Relaxed structures from a DFT study of AlMe3 adsorbed on amorphous Ta2O5 with 4.7 OH per nm²

They can include metastable forms and reference structures, such as a clean host or a free molecule. Learned potentials proposed many of the starting structures, and made any amorphous part.

A slab (AlC3H21O66Ta24), relaxed in r2SCAN+rVV10 with the first 49 atoms held:
115
Lattice="11.1278 0 0 -0.443 11.4116 0 0 0 33" pbc="T T F"
H 3.724 9.519 5
H 2.882 7.387 5.176
O 2.842 9.295 5.318
O 2.924 6.495 5.567
H 0.595 9.244 5.573
H 1.855 0.684 6.546
O 0.745 9.534 6.479
H 6.773 5.905 6.679
O 9.882 7.999 6.74
O 7.698 6.181 6.752
O 4.599 10.291 6.785
O 2.536 0.328 7.125
O 4.84 5.154 7.054
Ta 2.679 9.712 7.248
Ta 3.183 6.081 7.387
O 7.596 0.341 7.471
O 9.711 10.951 7.577
H 5.228 4.593 7.747
O 1.61 5.16 7.701
O 10.525 2.332 7.774
O 10.202 5.142 7.752
Ta 9.133 6.652 7.841
O 3.209 7.957 7.753
Ta 5.841 0.005 8.033
O 1.934 2.64 7.963
Ta 10.502 9.309 8.037
O 4.866 1.625 8.154
Ta 9.224 1.087 8.33
Ta 0.371 3.85 8.551
O 7.918 2.576 8.663
O 1.227 9.525 8.707
Ta 3.028 1.444 8.814
O 8.508 8.423 8.819
O 3.427 10.754 8.916
O -0.254 7.551 9.128
O 3.652 5.793 9.381
O 8.093 5.995 9.474
O 5.946 4.169 9.618
O 5.814 10.594 9.649
Ta 7.89 4.029 9.814
O 9.86 3.814 9.904
O 9.649 0.663 10.041
O 5.704 8.032 9.97
O 10.435 9.963 10.014
O 1.763 1.004 10.234
O 3.557 2.826 10.165
O 1.224 3.877 10.188
Ta 7.494 7.897 10.373
O 2.809 8.551 10.393
Ta 4.32 4.602 10.547
Ta 0.812 8.448 10.552
Ta 4.364 9.526 10.57
Ta -0.212 11.409 11.228
O 1.356 6.8 11.5
O 7.684 9.396 11.488
O 3.802 11.219 11.507
O -0.061 2.03 11.587
O 7.996 3.527 11.592
Ta 1.924 2.732 11.721
O 1.032 9.995 11.689
O 10.296 8.059 11.756
O 2.902 4.654 11.922
O 5.399 5.444 11.9
Ta 10.012 3.602 12
O 9.954 5.435 11.984
O 7.712 6.836 12.02
O 4.777 8.943 12.294
O 1.667 0.885 12.738
O 3.535 2.383 12.747
O 9.747 10.991 12.674
O 0.772 3.95 12.821
Ta 3.545 0.434 13.079
Ta 1.749 5.859 13.066
Ta 9.646 7.016 13.122
O 7.448 0.263 13.159
Ta 8.158 10.183 13.189
Ta 6.511 5.887 13.338
O 2.883 7.279 13.72
O 9.383 3.188 13.791
O 0.154 6.521 13.97
O 8.734 8.497 13.998
O 3.035 10.155 14.024
Ta 4.139 8.61 14.12
H 3.241 4.036 14.184
O 8.357 5.694 14.162
O 5.038 0.863 14.255
O 5.581 7.119 14.258
O 6.336 4.277 14.358
O 6.098 9.666 14.384
O 2.722 4.765 14.561
Ta 6.701 0.43 14.979
Ta 8.09 3.805 14.993
H 6.419 9.158 15.142
O 8.22 10.936 15.156
O 7.412 2.095 15.501
H 2.536 1.905 15.77
H 0.083 3.892 15.933
H 8.517 10.409 15.902
O 4.218 8.685 16.053
H 4.183 2.416 16.154
Al 2.511 4.4 16.406
C 3.137 2.525 16.455
H 0.17 5.571 16.549
H 4.216 7.885 16.606
O 5.701 11.093 16.62
O 8.659 4.379 16.666
C 0.541 4.55 16.682
H 4.519 5.972 16.761
H 5.152 10.302 16.756
H 9.604 4.526 16.895
C 3.589 5.796 17.317
H 3.046 2.059 17.442
H 3.008 6.724 17.376
H 0.282 4.189 17.684
H 3.877 5.542 18.341

A slab (AlC3H21O66Ta24), relaxed in r2SCAN+rVV10 with the first 49 atoms held:
115
Lattice="11.1278 0 0 -0.443 11.4116 0 0 0 33" pbc="T T F"
H 3.724 9.519 5
H 2.882 7.387 5.176
O 2.842 9.295 5.318
O 2.924 6.495 5.567
H 0.595 9.244 5.573
H 1.855 0.684 6.546
O 0.745 9.534 6.479
H 6.773 5.905 6.679
O 9.882 7.999 6.74
O 7.698 6.181 6.752
O 4.599 10.291 6.785
O 2.536 0.328 7.125
O 4.84 5.154 7.054
Ta 2.679 9.712 7.248
Ta 3.183 6.081 7.387
O 7.596 0.341 7.471
O 9.711 10.951 7.577
H 5.228 4.593 7.747
O 1.61 5.16 7.701
O 10.525 2.332 7.774
O 10.202 5.142 7.752
Ta 9.133 6.652 7.841
O 3.209 7.957 7.753
Ta 5.841 0.005 8.033
O 1.934 2.64 7.963
Ta 10.502 9.309 8.037
O 4.866 1.625 8.154
Ta 9.224 1.087 8.33
Ta 0.371 3.85 8.551
O 7.918 2.576 8.663
O 1.227 9.525 8.707
Ta 3.028 1.444 8.814
O 8.508 8.423 8.819
O 3.427 10.754 8.916
O -0.254 7.551 9.128
O 3.652 5.793 9.381
O 8.093 5.995 9.474
O 5.946 4.169 9.618
O 5.814 10.594 9.649
Ta 7.89 4.029 9.814
O 9.86 3.814 9.904
O 9.649 0.663 10.041
O 5.704 8.032 9.97
O 10.435 9.963 10.014
O 1.763 1.004 10.234
O 3.557 2.826 10.165
O 1.224 3.877 10.188
Ta 7.494 7.897 10.373
O 2.809 8.551 10.393
Ta 4.329 4.609 10.546
Ta 0.817 8.447 10.536
Ta 4.374 9.523 10.622
Ta 0.244 0.004 11.21
O 1.264 6.727 11.37
O 7.741 9.403 11.461
O 3.765 11.22 11.534
O -0.061 2.033 11.56
O 7.999 3.51 11.586
Ta 1.934 2.722 11.716
O 1.018 9.994 11.698
O 10.284 8.09 11.769
O 2.913 4.618 11.927
O 5.378 5.489 11.9
Ta 10.025 3.596 11.989
O 9.949 5.443 11.972
O 7.705 6.841 12.008
O 4.794 8.99 12.352
O 1.637 0.887 12.736
O 3.544 2.344 12.733
O 9.755 11.094 12.702
O 0.77 3.934 12.809
Ta 1.721 5.86 12.967
Ta 3.494 0.416 13.107
Ta 9.66 7 13.105
Ta 8.24 10.157 13.159
O 6.808 11.355 13.208
Ta 6.484 5.958 13.338
O 2.927 7.242 13.363
O 9.395 3.228 13.775
O 0.172 6.559 13.948
O 8.68 8.473 13.974
O 2.911 10.124 14.049
O 8.335 5.708 14.148
H 3.323 4.266 14.238
Ta 3.997 8.582 14.181
O 6.28 4.331 14.336
O 5.598 7.22 14.261
O 4.942 0.806 14.369
O 2.651 4.871 14.59
Ta 8.032 3.815 14.931
Ta 6.612 0.362 15.048
O 5.553 9.71 14.992
O 8.081 10.782 15.162
H 1.931 1.94 15.312
O 7.409 2.055 15.261
H 6.103 9.125 15.524
H -0.149 4.216 15.754
H 3.607 2.077 15.89
O 3.528 8.035 15.925
H 8.47 10.329 15.915
C 2.567 2.318 16.127
Al 2.282 4.271 16.339
H 3.506 7.206 16.42
C 0.354 4.676 16.612
O 8.491 4.317 16.66
H 0.093 5.736 16.66
O 6.331 0.119 16.917
H 9.419 4.525 16.909
H 2.307 1.739 17.019
H 4.509 5.471 17.034
H 5.396 10.864 17.398
H 0.038 4.172 17.534
C 3.556 5.232 17.525
H 3.163 6.153 17.974
H 3.827 4.601 18.379

A slab (AlC3H21O66Ta24), relaxed in r2SCAN+rVV10 with the first 49 atoms held:
115
Lattice="11.1278 0 0 -0.443 11.4116 0 0 0 33" pbc="T T F"
H 3.724 9.519 5
H 2.882 7.387 5.176
O 2.842 9.295 5.318
O 2.924 6.495 5.567
H 0.595 9.244 5.573
H 1.855 0.684 6.546
O 0.745 9.534 6.479
H 6.773 5.905 6.679
O 9.882 7.999 6.74
O 7.698 6.181 6.752
O 4.599 10.291 6.785
O 2.536 0.328 7.125
O 4.84 5.154 7.054
Ta 2.679 9.712 7.248
Ta 3.183 6.081 7.387
O 7.596 0.341 7.471
O 9.711 10.951 7.577
H 5.228 4.593 7.747
O 1.61 5.16 7.701
O 10.525 2.332 7.774
O 10.202 5.142 7.752
Ta 9.133 6.652 7.841
O 3.209 7.957 7.753
Ta 5.841 0.005 8.033
O 1.934 2.64 7.963
Ta 10.502 9.309 8.037
O 4.866 1.625 8.154
Ta 9.224 1.087 8.33
Ta 0.371 3.85 8.551
O 7.918 2.576 8.663
O 1.227 9.525 8.707
Ta 3.028 1.444 8.814
O 8.508 8.423 8.819
O 3.427 10.754 8.916
O -0.254 7.551 9.128
O 3.652 5.793 9.381
O 8.093 5.995 9.474
O 5.946 4.169 9.618
O 5.814 10.594 9.649
Ta 7.89 4.029 9.814
O 9.86 3.814 9.904
O 9.649 0.663 10.041
O 5.704 8.032 9.97
O 10.435 9.963 10.014
O 1.763 1.004 10.234
O 3.557 2.826 10.165
O 1.224 3.877 10.188
Ta 7.494 7.897 10.373
O 2.809 8.551 10.393
Ta 0.812 8.466 10.525
Ta 4.341 4.611 10.553
Ta 4.378 9.515 10.616
Ta 0.239 0.008 11.216
O 1.255 6.738 11.358
O 7.726 9.406 11.463
O 3.795 11.213 11.533
O -0.048 2.022 11.56
O 7.965 3.51 11.569
Ta 1.932 2.718 11.715
O 10.275 8.078 11.744
O 1.011 9.993 11.705
O 5.397 5.477 11.907
Ta 9.98 3.546 12.016
O 2.925 4.607 11.97
O 9.947 5.404 12.04
O 7.721 6.831 12.009
O 4.786 8.954 12.344
O 1.644 0.868 12.749
O 3.543 2.326 12.728
O 9.738 11.1 12.7
O 0.767 3.919 12.818
Ta 1.699 5.86 12.925
Ta 3.507 0.4 13.101
Ta 9.659 7.004 13.101
Ta 8.219 10.165 13.158
O 6.759 11.341 13.221
Ta 6.521 5.922 13.357
O 2.989 7.129 13.386
O 9.305 3.07 13.691
O 0.181 6.608 13.948
O 8.678 8.491 13.963
O 2.94 10.085 14.01
O 8.371 5.738 14.213
Ta 4.029 8.543 14.177
O 6.385 4.305 14.321
O 5.632 7.201 14.277
O 4.889 0.832 14.432
H 3.002 4.288 14.591
O 2.285 4.904 14.805
H 10.813 4.399 14.968
O 5.503 9.707 15.044
Ta 6.605 0.413 15.051
Ta 8.149 3.857 15.075
O 8.045 10.771 15.164
O 7.461 2.055 15.281
H 1.38 1.849 15.406
H 6.152 9.123 15.454
C 10.284 4.302 15.916
O 3.443 7.999 15.905
H 8.432 10.319 15.917
H 2.924 2.182 16.197
H 3.063 7.176 16.227
C 1.841 2.343 16.271
Al 1.381 4.251 16.268
H 10.385 3.349 16.441
H 10.21 5.181 16.548
O 6.343 0.148 16.933
O 7.753 4.213 16.918
H 1.506 1.8 17.16
H 5.424 10.821 17.32
H 7.009 3.788 17.355
H 1.298 6.52 17.484
C 1.664 5.517 17.732
H 2.723 5.613 17.999
H 1.141 5.219 18.645

A slab (H12O66Ta24), relaxed in r2SCAN+rVV10 with the first 49 atoms held:
102
Lattice="11.1278 0 0 -0.443 11.4116 0 0 0 29" pbc="T T F"
H 3.724 9.519 5
H 2.882 7.387 5.176
O 2.842 9.295 5.318
O 2.924 6.495 5.567
H 0.595 9.244 5.573
H 1.855 0.684 6.546
O 0.745 9.534 6.479
H 6.773 5.905 6.679
O 9.882 7.999 6.74
O 7.698 6.181 6.752
O 4.599 10.291 6.785
O 2.536 0.328 7.125
O 4.84 5.154 7.054
Ta 2.679 9.712 7.248
Ta 3.183 6.081 7.387
O 7.596 0.341 7.471
O 9.711 10.951 7.577
H 5.228 4.593 7.747
O 1.61 5.16 7.701
O 10.525 2.332 7.774
O 10.202 5.142 7.752
Ta 9.133 6.652 7.841
O 3.209 7.957 7.753
Ta 5.841 0.005 8.033
O 1.934 2.64 7.963
Ta 10.502 9.309 8.037
O 4.866 1.625 8.154
Ta 9.224 1.087 8.33
Ta 0.371 3.85 8.551
O 7.918 2.576 8.663
O 1.227 9.525 8.707
Ta 3.028 1.444 8.814
O 8.508 8.423 8.819
O 3.427 10.754 8.916
O -0.254 7.551 9.128
O 3.652 5.793 9.381
O 8.093 5.995 9.474
O 5.946 4.169 9.618
O 5.814 10.594 9.649
Ta 7.89 4.029 9.814
O 9.86 3.814 9.904
O 9.649 0.663 10.041
O 5.704 8.032 9.97
O 10.435 9.963 10.014
O 1.763 1.004 10.234
O 3.557 2.826 10.165
O 1.224 3.877 10.188
Ta 7.494 7.897 10.373
O 2.809 8.551 10.393
Ta 4.312 4.604 10.553
Ta 0.813 8.406 10.568
Ta 4.361 9.525 10.557
Ta -0.203 11.388 11.225
O 1.327 6.792 11.499
O 7.67 9.398 11.493
O 3.814 11.214 11.504
O -0.048 2.018 11.589
O 7.997 3.514 11.584
Ta 1.93 2.742 11.72
O 10.253 8.063 11.747
O 1.023 9.976 11.706
O 2.894 4.655 11.922
O 5.39 5.467 11.897
Ta 10.021 3.592 11.979
O 9.925 5.428 12.012
O 7.698 6.838 12.031
O 4.802 8.95 12.287
O 3.568 2.373 12.709
O 9.729 10.998 12.668
O 1.686 0.882 12.756
O 0.759 3.946 12.812
Ta 3.556 0.451 13.064
Ta 1.751 5.84 13.135
Ta 9.64 7.023 13.122
O 7.419 0.279 13.174
Ta 8.145 10.191 13.189
Ta 6.501 5.894 13.334
O 2.864 7.355 13.64
O 9.37 3.162 13.765
O 0.129 6.543 13.992
O 8.718 8.512 14.002
Ta 4.136 8.626 14.085
O 3.063 10.184 14.053
O 8.339 5.698 14.202
O 5.003 0.903 14.325
O 6.343 4.235 14.288
O 5.563 7.106 14.282
O 6.105 9.681 14.385
H 3.194 4.17 14.598
O 2.6 4.925 14.598
Ta 6.685 0.442 14.985
Ta 8.084 3.784 14.956
H 6.422 9.17 15.141
O 8.218 10.963 15.156
O 7.41 2.106 15.547
H 8.519 10.433 15.899
O 4.205 8.654 16.052
H 4.399 7.839 16.523
O 8.73 4.356 16.633
O 5.705 11.071 16.628
H 5.154 10.275 16.727
H 9.236 5.151 16.818
